Relaxed structures from a DFT study of Ti(C6H6) adsorbed on Si-terminated C54-TiSi2(111) precovered with 17.6 Si per nm²

They can include metastable forms and reference structures, such as a clean host or a free molecule. Learned potentials proposed many of the starting structures, and made any amorphous part.

A slab (C6H6Si96Ti33), relaxed in rev-vdW-DF2 with the first 40 atoms held:
141
Lattice="13.9682 0 0 -5.9337 13.0041 0 0 0 25" pbc="T T F"
Si 10.981 0.555 6
Si 1.509 2.181 6
Si 6.006 3.806 6
Si 10.502 5.432 6
Si 1.03 7.057 6
Si 5.526 8.683 6
Si -3.946 10.308 6
Si 0.551 11.934 6
Si 8.08 1.548 6.934
Si -1.392 3.174 6.934
Si 3.104 4.799 6.934
Si 7.601 6.425 6.934
Si -1.871 8.05 6.934
Si 2.625 9.676 6.934
Si 7.122 11.301 6.934
Si -2.35 12.927 6.934
Ti 13.449 0.798 7.256
Ti 3.977 2.423 7.256
Ti 8.473 4.049 7.256
Ti -0.999 5.674 7.256
Ti 3.498 7.3 7.256
Ti 7.994 8.925 7.256
Ti -1.478 10.551 7.256
Ti 3.019 12.176 7.256
Ti 6.051 0.165 8.19
Ti 10.548 1.791 8.19
Ti 1.076 3.416 8.19
Ti 5.572 5.042 8.19
Ti 10.068 6.667 8.19
Ti 0.597 8.293 8.19
Ti 5.093 9.918 8.19
Ti -4.379 11.544 8.19
Si 1.948 1.04 8.512
Si 6.445 2.666 8.512
Si 10.941 4.291 8.512
Si 1.469 5.917 8.512
Si 5.965 7.542 8.512
Si -3.506 9.168 8.512
Si 0.99 10.793 8.512
Si 5.486 12.419 8.512
Si 8.527 0.445 9.422
Si 12.994 2.066 9.431
Si 3.545 3.686 9.418
Si 8.024 5.309 9.431
Si -1.439 6.948 9.421
Si 3.042 8.582 9.433
Si 7.548 10.181 9.424
Si -1.926 11.818 9.427
Si 4.311 1.303 9.71
Si 8.807 2.932 9.687
Si -0.663 4.552 9.705
Si 3.825 6.19 9.685
Si 8.329 7.787 9.71
Si -1.146 9.44 9.687
Si 3.363 11.056 9.697
Si 7.849 12.678 9.706
Si 10.942 0.632 10.635
Si 1.419 2.232 10.633
Si 5.92 3.868 10.639
Si 10.435 5.488 10.647
Si 0.972 7.148 10.624
Si 5.439 8.732 10.635
Si -4.027 10.365 10.632
Si 0.508 12.006 10.633
Ti 6.799 1.501 10.968
Ti 11.32 3.132 11.05
Ti 1.828 4.721 10.959
Ti 6.324 6.346 11.027
Ti -3.157 7.992 10.989
Ti 1.349 9.649 11.04
Ti 5.85 11.22 10.998
Ti -3.625 12.86 11.021
Ti 8.381 4.126 11.944
Ti 2.994 12.289 11.931
Ti 13.387 0.895 11.979
Ti 3.889 2.48 11.988
Ti -1.036 5.793 11.95
Ti 3.408 7.421 11.95
Ti 7.882 8.975 11.952
Ti -1.555 10.631 11.957
Si 4.786 0.146 12.135
Si 9.264 1.813 12.121
Si 4.242 5.045 12.114
Si -0.706 8.308 12.126
Si 8.27 11.519 12.149
Si -0.181 3.437 12.188
Si 8.792 6.647 12.181
Si 3.829 9.945 12.158
Si 1.517 6.057 13.046
Si 6.427 2.745 13.136
Si -3.534 9.26 13.142
Si 5.538 12.499 13.138
Si 1.874 1.084 13.192
Si 11.092 4.417 13.247
Si 5.884 7.579 13.193
Si 1.065 10.956 13.244
Si 7.177 0.396 13.303
Si 2.056 3.667 13.308
Si -2.828 6.891 13.343
Si 11.593 2.006 13.434
Si 6.656 5.223 13.441
Si 1.618 8.554 13.437
Si 6.08 10.056 13.414
Si -3.315 11.732 13.356
Si 4.569 3.916 14.284
Si 9.631 0.864 14.43
Si -0.333 7.402 14.425
Si 8.523 10.338 14.371
Si -0.91 11.777 14.444
Si 4.582 1.258 14.471
Si -0.013 2.296 14.542
Si 8.536 3.037 14.458
Si -0.564 4.984 14.476
Si 9.172 5.357 14.46
Si 3.875 6.466 14.51
Si 8.318 7.897 14.493
Si 3.877 8.857 14.486
Si 3.496 11.485 14.475
Si 7.768 12.835 14.476
Si -1.549 9.477 14.639
Si 1.767 5.092 15.248
Si -3.899 12.896 15.321
Si 6.862 1.457 15.376
Si 6.359 6.533 15.418
Si -3.345 7.922 15.413
Si 5.881 11.384 15.385
Si 11.788 3.417 15.476
Si 1.776 10.016 15.472
Ti 2.71 2.555 15.671
H 5.322 3.434 17.338
H 4.878 0.978 17.475
C 4.306 3.073 17.505
C 4.054 1.686 17.568
H 3.448 5.052 17.61
C 3.252 3.981 17.66
C 2.747 1.221 17.813
C 1.929 3.509 17.837
C 1.677 2.133 17.916
H 1.107 4.217 17.928
H 2.569 0.157 17.953
H 0.657 1.769 18.05

A slab (C6H6Si96Ti33), relaxed in rev-vdW-DF2 with the first 40 atoms held:
141
Lattice="13.9682 0 0 -5.9337 13.0041 0 0 0 25" pbc="T T F"
Si 10.981 0.555 6
Si 1.509 2.181 6
Si 6.006 3.806 6
Si 10.502 5.432 6
Si 1.03 7.057 6
Si 5.526 8.683 6
Si -3.946 10.308 6
Si 0.551 11.934 6
Si 8.08 1.548 6.934
Si -1.392 3.174 6.934
Si 3.104 4.799 6.934
Si 7.601 6.425 6.934
Si -1.871 8.05 6.934
Si 2.625 9.676 6.934
Si 7.122 11.301 6.934
Si -2.35 12.927 6.934
Ti 13.449 0.798 7.256
Ti 3.977 2.423 7.256
Ti 8.473 4.049 7.256
Ti -0.999 5.674 7.256
Ti 3.498 7.3 7.256
Ti 7.994 8.925 7.256
Ti -1.478 10.551 7.256
Ti 3.019 12.176 7.256
Ti 6.051 0.165 8.19
Ti 10.548 1.791 8.19
Ti 1.076 3.416 8.19
Ti 5.572 5.042 8.19
Ti 10.068 6.667 8.19
Ti 0.597 8.293 8.19
Ti 5.093 9.918 8.19
Ti -4.379 11.544 8.19
Si 1.948 1.04 8.512
Si 6.445 2.666 8.512
Si 10.941 4.291 8.512
Si 1.469 5.917 8.512
Si 5.965 7.542 8.512
Si -3.506 9.168 8.512
Si 0.99 10.793 8.512
Si 5.486 12.419 8.512
Si 8.514 0.448 9.43
Si 12.998 2.076 9.433
Si 3.541 3.685 9.426
Si 8.039 5.303 9.425
Si -1.439 6.951 9.431
Si 3.049 8.568 9.422
Si 7.552 10.187 9.43
Si -1.926 11.81 9.429
Si 4.312 1.3 9.705
Si 8.819 2.913 9.719
Si -0.664 4.568 9.67
Si 3.838 6.176 9.704
Si 8.336 7.798 9.719
Si -1.148 9.413 9.704
Si 3.35 11.062 9.659
Si 7.846 12.682 9.711
Si 10.915 0.628 10.635
Si 1.46 2.239 10.648
Si 5.925 3.863 10.634
Si 0.963 7.124 10.64
Si 5.477 8.736 10.642
Si -4.045 10.359 10.642
Si 0.473 12.007 10.624
Si 10.443 5.496 10.655
Ti 6.798 1.486 10.999
Ti 1.848 4.733 10.995
Ti 6.351 6.346 11.013
Ti -3.152 7.985 11.001
Ti 1.321 9.636 10.981
Ti 5.84 11.232 10.99
Ti -3.636 12.847 11.022
Ti 11.308 3.129 11.058
Ti -1.025 5.799 11.912
Ti -1.556 10.624 11.931
Ti 2.959 12.27 11.9
Ti 13.374 0.903 11.968
Ti 3.884 2.507 11.975
Si -0.204 3.431 12.028
Ti 8.411 4.108 11.954
Ti 3.422 7.399 11.953
Ti 7.857 9.019 11.997
Si 3.765 9.908 12.023
Si 4.754 0.152 12.149
Si 9.259 1.782 12.21
Si 4.315 5.063 12.173
Si 8.797 6.655 12.182
Si -0.724 8.309 12.207
Si 8.273 11.548 12.197
Si 6.394 2.738 13.14
Si 1.494 6.032 13.104
Si 1.055 10.962 13.133
Si 5.438 12.542 13.087
Si 1.987 1.087 13.202
Si 11.109 4.466 13.235
Si 5.969 7.584 13.163
Si -3.674 9.21 13.152
Si 1.608 8.535 13.314
Si 7.319 0.412 13.441
Si 2.142 3.689 13.444
Si 6.662 5.21 13.398
Si 5.973 10.134 13.432
Si -3.358 11.643 13.365
Si 11.595 1.982 13.494
Si -2.593 6.944 13.46
Si 0.145 2.528 14.234
Si 4.555 3.863 14.434
Si 9.133 5.369 14.427
Si 3.955 8.96 14.352
Si -0.893 11.865 14.363
Si 13.92 0.061 14.546
Si 4.342 1.39 14.505
Si 8.636 2.986 14.469
Si 3.951 6.576 14.529
Si -1.406 9.509 14.466
Si 8.359 8.072 14.569
Si 8.151 10.493 14.592
Si 3.547 12.437 14.608
Si -0.169 6.054 14.8
Si -1.574 4.108 15.235
Si 2.175 10.32 15.235
Si 6.73 1.614 15.4
Si 2.135 5.111 15.433
Si 6.352 6.499 15.389
Si -3.23 8.128 15.414
Si 0.469 8.398 15.389
Si 5.949 11.715 15.428
Si -3.528 12.882 15.377
Si 10.271 1.571 15.454
Ti 12.685 1.768 16.195
H 1.6 2.006 17.405
C 0.556 1.911 17.708
H -5.349 12.745 17.674
C -0.022 0.63 17.849
H 0.216 4.05 17.778
C -0.228 3.062 17.908
C 12.588 0.501 18.224
C 12.371 2.935 18.259
H 6.213 12.516 18.343
C 11.8 1.656 18.424
H 11.761 3.826 18.395
H 10.751 1.559 18.701

A slab (C6H6Si96Ti33), relaxed in rev-vdW-DF2 with the first 40 atoms held:
141
Lattice="13.9682 0 0 -5.9337 13.0041 0 0 0 25" pbc="T T F"
Si 10.981 0.555 6
Si 1.509 2.181 6
Si 6.006 3.806 6
Si 10.502 5.432 6
Si 1.03 7.057 6
Si 5.526 8.683 6
Si -3.946 10.308 6
Si 0.551 11.934 6
Si 8.08 1.548 6.934
Si -1.392 3.174 6.934
Si 3.104 4.799 6.934
Si 7.601 6.425 6.934
Si -1.871 8.05 6.934
Si 2.625 9.676 6.934
Si 7.122 11.301 6.934
Si -2.35 12.927 6.934
Ti 13.449 0.798 7.256
Ti 3.977 2.423 7.256
Ti 8.473 4.049 7.256
Ti -0.999 5.674 7.256
Ti 3.498 7.3 7.256
Ti 7.994 8.925 7.256
Ti -1.478 10.551 7.256
Ti 3.019 12.176 7.256
Ti 6.051 0.165 8.19
Ti 10.548 1.791 8.19
Ti 1.076 3.416 8.19
Ti 5.572 5.042 8.19
Ti 10.068 6.667 8.19
Ti 0.597 8.293 8.19
Ti 5.093 9.918 8.19
Ti -4.379 11.544 8.19
Si 1.948 1.04 8.512
Si 6.445 2.666 8.512
Si 10.941 4.291 8.512
Si 1.469 5.917 8.512
Si 5.965 7.542 8.512
Si -3.506 9.168 8.512
Si 0.99 10.793 8.512
Si 5.486 12.419 8.512
Si 8.518 0.443 9.424
Si 12.986 2.07 9.437
Si 3.535 3.689 9.416
Si 8.038 5.305 9.428
Si -1.434 6.948 9.421
Si 3.052 8.577 9.425
Si 7.551 10.178 9.428
Si -1.93 11.821 9.423
Si 4.308 1.305 9.711
Si 8.81 2.925 9.69
Si -0.659 4.552 9.706
Si 3.83 6.184 9.69
Si 8.33 7.787 9.707
Si -1.144 9.441 9.691
Si 3.353 11.059 9.691
Si 7.839 12.68 9.702
Si 10.923 0.625 10.649
Si 1.451 2.233 10.635
Si 5.92 3.869 10.626
Si 0.984 7.149 10.631
Si 5.446 8.733 10.636
Si -4.022 10.362 10.632
Si 0.471 12.014 10.633
Si 10.446 5.48 10.662
Ti 6.793 1.495 10.983
Ti 1.838 4.722 10.987
Ti 6.341 6.345 11.005
Ti -3.154 7.985 10.984
Ti 1.348 9.656 11.003
Ti 5.838 11.215 10.989
Ti -3.64 12.853 11.005
Ti 11.32 3.124 11.076
Ti 8.378 4.117 11.933
Ti 3.431 7.419 11.944
Ti 2.941 12.294 11.932
Ti 13.376 0.874 11.991
Ti 3.836 2.539 11.972
Ti -0.995 5.782 11.972
Ti 7.919 8.987 11.956
Ti -1.568 10.645 11.953
Si 4.763 0.195 12.15
Si 9.236 1.806 12.143
Si -0.154 3.4 12.109
Si 4.27 5.062 12.131
Si -0.697 8.318 12.136
Si 3.808 9.951 12.129
Si 8.8 6.634 12.189
Si 8.252 11.514 12.151
Si 6.398 2.765 13.12
Si 1.543 6.078 13.052
Si 5.961 7.596 13.136
Si -3.502 9.251 13.133
Si 5.472 12.456 13.145
Si 1.998 1.108 13.167
Si 1.016 10.932 13.195
Si 11.211 4.411 13.322
Si -2.806 6.894 13.339
Si 7.111 0.396 13.367
Si 6.62 5.217 13.387
Si 1.634 8.559 13.366
Si 6.083 10.037 13.392
Si -3.347 11.737 13.383
Si 11.61 1.966 13.46
Si 1.982 3.63 13.559
Si 0.025 1.891 14.414
Si 4.509 3.946 14.362
Si 9.231 5.371 14.416
Si 8.618 10.36 14.382
Si -0.947 11.91 14.423
Si 9.609 0.96 14.479
Si 4.368 1.502 14.462
Si 8.454 3.076 14.497
Si -0.509 5.082 14.466
Si 4.054 6.611 14.53
Si -0.277 7.491 14.479
Si 8.342 7.91 14.507
Si 3.829 8.956 14.458
Si 3.422 11.592 14.49
Si -1.505 9.569 14.586
Si 7.599 12.58 14.592
Si 2.078 5.391 15.264
Si 2.54 0.064 15.384
Si 6.671 1.539 15.4
Si 6.408 6.48 15.39
Si -3.296 7.99 15.398
Si 1.718 10.03 15.43
Si 5.708 11.239 15.406
Si 11.925 3.34 15.481
Ti 0.629 3.592 16.152
H 0.825 0.802 17.625
H 2.992 2.042 17.608
C 0.838 1.875 17.816
C 2.063 2.574 17.817
C 2.08 3.967 18.021
H 3.026 4.508 18.012
H 12.654 2.026 18.082
C -0.369 2.567 18.073
C -0.347 3.96 18.325
C 0.865 4.664 18.283
H 0.879 5.743 18.434
H -1.282 4.493 18.499

A slab (C6H6Si96Ti33), relaxed in rev-vdW-DF2 with the first 40 atoms held:
141
Lattice="13.9682 0 0 -5.9337 13.0041 0 0 0 25" pbc="T T F"
Si 10.981 0.555 6
Si 1.509 2.181 6
Si 6.006 3.806 6
Si 10.502 5.432 6
Si 1.03 7.057 6
Si 5.526 8.683 6
Si -3.946 10.308 6
Si 0.551 11.934 6
Si 8.08 1.548 6.934
Si -1.392 3.174 6.934
Si 3.104 4.799 6.934
Si 7.601 6.425 6.934
Si -1.871 8.05 6.934
Si 2.625 9.676 6.934
Si 7.122 11.301 6.934
Si -2.35 12.927 6.934
Ti 13.449 0.798 7.256
Ti 3.977 2.423 7.256
Ti 8.473 4.049 7.256
Ti -0.999 5.674 7.256
Ti 3.498 7.3 7.256
Ti 7.994 8.925 7.256
Ti -1.478 10.551 7.256
Ti 3.019 12.176 7.256
Ti 6.051 0.165 8.19
Ti 10.548 1.791 8.19
Ti 1.076 3.416 8.19
Ti 5.572 5.042 8.19
Ti 10.068 6.667 8.19
Ti 0.597 8.293 8.19
Ti 5.093 9.918 8.19
Ti -4.379 11.544 8.19
Si 1.948 1.04 8.512
Si 6.445 2.666 8.512
Si 10.941 4.291 8.512
Si 1.469 5.917 8.512
Si 5.965 7.542 8.512
Si -3.506 9.168 8.512
Si 0.99 10.793 8.512
Si 5.486 12.419 8.512
Si 8.514 0.435 9.43
Si 13.009 2.069 9.417
Si 3.553 3.692 9.421
Si 8.015 5.318 9.444
Si -1.438 6.93 9.415
Si 3.043 8.572 9.425
Si 7.545 10.193 9.428
Si -1.934 11.82 9.436
Si 4.312 1.293 9.702
Si 8.814 2.926 9.698
Si -0.658 4.539 9.711
Si 3.833 6.192 9.694
Si 8.333 7.798 9.721
Si -1.156 9.435 9.701
Si 3.355 11.059 9.701
Si 7.859 12.687 9.665
Si 10.927 0.633 10.634
Si 1.446 2.252 10.604
Si 5.956 3.88 10.632
Si 0.948 7.113 10.624
Si -4.018 10.382 10.648
Si 0.461 11.989 10.634
Si 10.425 5.476 10.664
Si 5.476 8.743 10.652
Ti -3.15 7.983 10.948
Ti 6.798 1.477 10.998
Ti 11.335 3.11 11.026
Ti 1.844 4.746 10.966
Ti 1.334 9.604 11.02
Ti 5.828 11.255 11.02
Ti -3.627 12.877 11.035
Ti 6.33 6.377 11.096
Ti 13.392 0.906 11.856
Ti 3.909 2.514 11.927
Ti -1.094 5.75 11.947
Ti 8.402 4.096 11.95
Ti 3.402 7.388 11.976
Ti 7.92 8.999 11.997
Ti -1.622 10.671 11.989
Ti 2.981 12.255 11.973
Si 4.258 5.033 12.131
Si -0.764 8.291 12.107
Si 3.797 9.912 12.124
Si 8.281 11.536 12.052
Si 4.758 0.181 12.193
Si 9.276 1.777 12.167
Si -0.134 3.42 12.169
Si 8.82 6.637 12.191
Si 6.467 2.729 13.142
Si 10.971 4.357 13.149
Si 1.519 5.977 13.144
Si -3.489 9.226 13.107
Si 1.798 1.178 13.153
Si 0.992 10.902 13.158
Si 5.669 12.617 13.168
Si 2.058 3.559 13.327
Si -2.897 6.853 13.329
Si 5.926 7.666 13.335
Si 7.135 0.338 13.363
Si 6.682 5.214 13.429
Si 1.459 8.414 13.376
Si 6.136 10.172 13.361
Si 11.813 2.072 13.502
Si -3.448 11.807 13.537
Si 4.594 3.912 14.338
Si 3.669 8.673 14.298
Si 9.726 0.673 14.415
Si -0.462 4.616 14.384
Si -0.482 7.074 14.367
Si 8.47 10.674 14.398
Si 4.341 1.522 14.486
Si 8.549 2.873 14.533
Si 9.222 5.164 14.534
Si 8.617 8.347 14.549
Si -1.29 9.518 14.487
Si 3.283 11.235 14.488
Si -0.888 11.912 14.45
Si 3.661 6.191 14.57
Si 0.086 1.17 14.884
Si 6.803 12.151 15.243
Si 7.083 6.622 15.313
Si 6.668 1.448 15.395
Si 1.816 4.699 15.354
Si -3.073 8.027 15.399
Si 1.345 9.842 15.362
Si 2.438 0.308 15.477
Si 5.238 10.279 15.582
Si 12.479 2.84 15.689
Ti 5.033 7.729 16.194
H 2.225 7.044 17.403
H 3.848 5.146 17.53
C 3.257 7.233 17.703
C 4.181 6.158 17.766
H 2.97 9.368 17.938
C 3.677 8.54 18.01
C 5.517 6.399 18.132
H 6.225 5.573 18.187
C 5.948 7.723 18.41
C 5.029 8.789 18.352
H 5.352 9.801 18.591
H 6.993 7.915 18.652

A slab (Si96Ti32), relaxed in rev-vdW-DF2 with the first 40 atoms held:
128
Lattice="13.9682 0 0 -5.9337 13.0041 0 0 0 25" pbc="T T F"
Si 10.981 0.555 6
Si 1.509 2.181 6
Si 6.006 3.806 6
Si 10.502 5.432 6
Si 1.03 7.057 6
Si 5.526 8.683 6
Si -3.946 10.308 6
Si 0.551 11.934 6
Si 8.08 1.548 6.934
Si -1.392 3.174 6.934
Si 3.104 4.799 6.934
Si 7.601 6.425 6.934
Si -1.871 8.05 6.934
Si 2.625 9.676 6.934
Si 7.122 11.301 6.934
Si -2.35 12.927 6.934
Ti 13.449 0.798 7.256
Ti 3.977 2.423 7.256
Ti 8.473 4.049 7.256
Ti -0.999 5.674 7.256
Ti 3.498 7.3 7.256
Ti 7.994 8.925 7.256
Ti -1.478 10.551 7.256
Ti 3.019 12.176 7.256
Ti 6.051 0.165 8.19
Ti 10.548 1.791 8.19
Ti 1.076 3.416 8.19
Ti 5.572 5.042 8.19
Ti 10.068 6.667 8.19
Ti 0.597 8.293 8.19
Ti 5.093 9.918 8.19
Ti -4.379 11.544 8.19
Si 1.948 1.04 8.512
Si 6.445 2.666 8.512
Si 10.941 4.291 8.512
Si 1.469 5.917 8.512
Si 5.965 7.542 8.512
Si -3.506 9.168 8.512
Si 0.99 10.793 8.512
Si 5.486 12.419 8.512
Si 8.505 0.425 9.433
Si 13.005 2.071 9.427
Si 3.554 3.69 9.417
Si 8.026 5.313 9.445
Si -1.43 6.929 9.414
Si 3.054 8.572 9.429
Si 7.54 10.193 9.434
Si -1.936 11.822 9.436
Si 4.313 1.298 9.707
Si 8.814 2.924 9.713
Si -0.655 4.538 9.707
Si 3.837 6.181 9.668
Si 8.342 7.8 9.732
Si -1.151 9.434 9.701
Si 3.36 11.036 9.724
Si 7.858 12.689 9.671
Si 10.919 0.621 10.643
Si 1.447 2.26 10.607
Si 5.973 3.875 10.639
Si 0.95 7.135 10.615
Si 5.458 8.746 10.641
Si -4.013 10.385 10.642
Si 0.449 11.982 10.636
Si 10.433 5.477 10.665
Ti -3.131 7.987 10.948
Ti 6.788 1.466 11.018
Ti 11.322 3.101 11.049
Ti 1.841 4.761 10.955
Ti 1.34 9.611 11.01
Ti 5.82 11.262 11.03
Ti -3.634 12.888 11.039
Ti 6.35 6.363 11.084
Ti 13.393 0.899 11.876
Ti 3.899 2.537 11.938
Ti -1.086 5.744 11.931
Ti 3.434 7.371 11.891
Ti 8.407 4.094 11.998
Ti 7.919 9.004 11.994
Ti -1.623 10.671 11.969
Si 8.277 11.533 12.049
Ti 2.945 12.215 11.969
Si 4.276 5.036 12.094
Si -0.713 8.302 12.134
Si 4.732 0.188 12.183
Si 9.231 1.738 12.152
Si -0.132 3.416 12.177
Si 8.842 6.655 12.234
Si 3.799 9.866 12.261
Si 1.427 6.073 13.058
Si -3.469 9.23 13.096
Si 1.822 1.226 13.167
Si 6.433 2.733 13.185
Si 10.951 4.383 13.158
Si 5.866 7.686 13.185
Si 0.883 10.84 13.161
Si 5.652 12.624 13.202
Si 2.05 3.643 13.343
Si -2.84 6.868 13.314
Si 7.066 0.279 13.369
Si 6.081 10.133 13.37
Si 11.861 2.095 13.526
Si 6.689 5.265 13.501
Si 1.867 8.51 13.475
Si -3.48 11.803 13.52
Si 9.616 0.493 14.373
Si 4.521 4.051 14.373
Si -0.46 4.563 14.411
Si 3.542 6.379 14.375
Si -0.427 7.014 14.378
Si 8.465 10.591 14.363
Si -1.04 11.984 14.439
Si 4.346 1.636 14.486
Si 8.572 2.753 14.547
Si -1.157 9.564 14.5
Si 3.138 11.119 14.542
Si 8.638 8.267 14.551
Si 9.277 5.015 14.682
Si 0.085 1.115 14.883
Si 6.815 12.041 15.237
Si 6.66 1.424 15.405
Si 1.865 4.844 15.373
Si -3.021 8.049 15.368
Si 1.266 9.73 15.419
Si 2.461 0.327 15.466
Si 7.121 6.617 15.455
Si 5.06 7.79 15.521
Si 5.13 10.243 15.545
Si 12.513 2.794 15.732
